Relaxed crystal structures

Ac2InTe (P4/mmm), relaxed in r2SCAN:
{"group": "P4/mmm", "cell": {"a": 4.797, "c": 6.796}, "sites": [["In", "1a", 0, 0, 0], ["Te", "1d", 0.5, 0.5, 0.5], ["Ac", "1c", 0.5, 0.5, 0], ["Ac", "1b", 0, 0, 0.5]]}

Ac2SnTe (P4/mmm), relaxed in r2SCAN:
{"group": "P4/mmm", "cell": {"a": 4.807, "c": 6.776}, "sites": [["Sn", "1a", 0, 0, 0], ["Te", "1d", 0.5, 0.5, 0.5], ["Ac", "1c", 0.5, 0.5, 0], ["Ac", "1b", 0, 0, 0.5]]}
